Relaxed structures from a DFT study of these cases:
- RuO4 adsorbed on a full inhibitor layer of iodoethane (bound by EtI → C2H4* + I* + ½ H2; 2.5 per nm²) on bare Ru(0001)
- the reaction RuO4 → RuO3* + O* at a full inhibitor layer of iodoethane (bound by EtI → C2H4* + I* + ½ H2; 2.5 per nm²) on bare Ru(0001)
- RuO4 adsorbed on a full inhibitor layer of iodoethane (bound by EtI → C2H4* + I* + ½ H2; 2.5 per nm²), less one molecule per cell, on bare Ru(0001)
- the reaction RuO4 → RuO3* + O* at a full inhibitor layer of iodoethane (bound by EtI → C2H4* + I* + ½ H2; 2.5 per nm²), less one molecule per cell, on bare Ru(0001)

They can include metastable forms and reference structures, such as a clean host or a free molecule. Learned potentials proposed many of the starting structures, and made any amorphous part.

A slab (C6H12I3O4Ru101, net moment 0.2 μB), relaxed in r2SCAN+rVV10 with the first 50 atoms held:
126
Lattice="13.485 0 0 -6.7425 11.6784 0 0 0 22.5" pbc="T T F"
Ru 0 1.557 6
Ru 2.697 1.557 6
Ru 5.394 1.557 6
Ru 8.091 1.557 6
Ru 10.788 1.557 6
Ru -1.349 3.893 6
Ru 1.348 3.893 6
Ru 4.045 3.893 6
Ru 6.742 3.893 6
Ru 9.439 3.893 6
Ru -2.697 6.229 6
Ru 0 6.229 6
Ru 2.697 6.229 6
Ru 5.394 6.229 6
Ru 8.091 6.229 6
Ru -4.046 8.564 6
Ru -1.349 8.564 6
Ru 1.348 8.564 6
Ru 4.045 8.564 6
Ru 6.742 8.564 6
Ru -5.394 10.9 6
Ru -2.697 10.9 6
Ru 0 10.9 6
Ru 2.697 10.9 6
Ru 5.394 10.9 6
Ru 1.348 0.779 8.126
Ru 4.045 0.779 8.126
Ru 6.742 0.779 8.126
Ru 9.439 0.779 8.126
Ru 12.136 0.779 8.126
Ru 0 3.114 8.126
Ru 2.697 3.114 8.126
Ru 5.394 3.114 8.126
Ru 8.091 3.114 8.126
Ru 10.788 3.114 8.126
Ru -1.349 5.45 8.126
Ru 1.348 5.45 8.126
Ru 4.045 5.45 8.126
Ru 6.742 5.45 8.126
Ru 9.439 5.45 8.126
Ru -2.697 7.786 8.126
Ru 0 7.786 8.126
Ru 2.697 7.786 8.126
Ru 5.394 7.786 8.126
Ru 8.091 7.786 8.126
Ru -4.046 10.121 8.126
Ru -1.349 10.121 8.126
Ru 1.348 10.121 8.126
Ru 4.045 10.121 8.126
Ru 6.742 10.121 8.126
Ru 10.775 1.553 10.214
Ru 1.338 3.887 10.213
Ru -2.699 6.221 10.247
Ru 0.006 6.226 10.244
Ru 2.704 6.186 10.226
Ru 5.383 6.224 10.242
Ru 8.088 6.229 10.249
Ru 1.335 8.592 10.219
Ru 6.746 8.575 10.246
Ru -5.379 10.897 10.237
Ru -2.682 10.896 10.218
Ru 0.002 1.55 10.263
Ru 8.092 1.544 10.257
Ru 2.699 1.565 10.263
Ru 5.392 1.554 10.25
Ru -1.355 3.87 10.257
Ru 4.037 3.88 10.269
Ru 6.736 3.887 10.257
Ru 9.453 3.89 10.259
Ru -4.049 8.577 10.259
Ru -1.354 8.577 10.264
Ru 4.067 8.571 10.255
Ru 0.006 10.885 10.259
Ru 2.693 10.891 10.252
Ru 5.408 10.902 10.253
Ru 2.588 7.713 12.229
Ru 1.322 0.746 12.278
Ru 4.03 0.763 12.295
Ru 6.767 0.769 12.297
Ru 9.467 0.77 12.293
Ru 0.027 3.099 12.309
Ru 5.398 3.094 12.302
Ru 8.088 3.095 12.286
Ru 10.811 3.098 12.307
Ru -1.357 5.444 12.286
Ru 1.362 5.429 12.287
Ru 9.437 5.432 12.307
Ru 4.088 5.533 12.341
Ru 6.763 5.455 12.291
Ru -2.69 7.765 12.285
Ru 0.002 7.777 12.285
Ru 8.105 7.756 12.302
Ru -1.348 10.116 12.318
Ru 6.698 10.099 12.315
Ru 12.152 0.8 12.402
Ru 2.698 3.097 12.41
Ru -4.068 10.121 12.392
Ru 1.431 10.093 12.362
Ru 5.384 7.75 12.465
Ru 4.028 10.095 12.461
O 5.496 9.373 13.718
O 4.506 6.732 14.032
O 2.717 9.858 14.032
C -2.816 10.854 14.046
C 10.917 1.454 14.095
C 1.489 3.886 14.06
H 3.998 0.273 14.291
H 9.96 0.922 14.334
H 0.504 3.424 14.334
H 1.458 4.986 14.305
H -1.841 10.36 14.321
H 10.829 2.535 14.365
C 12.121 0.782 14.538
C 2.671 3.195 14.541
I -1.306 7.006 14.536
Ru 3.132 8.017 14.542
C -4.014 10.195 14.526
I 6.768 2.283 14.564
I 8.076 6.225 14.567
H 5.282 11.455 14.935
H -0.602 1.389 15.019
H 2.525 2.234 15.028
H 3.463 3.8 14.971
H -3.908 9.218 14.986
H -4.792 10.813 14.964
O 2.057 7.36 15.657
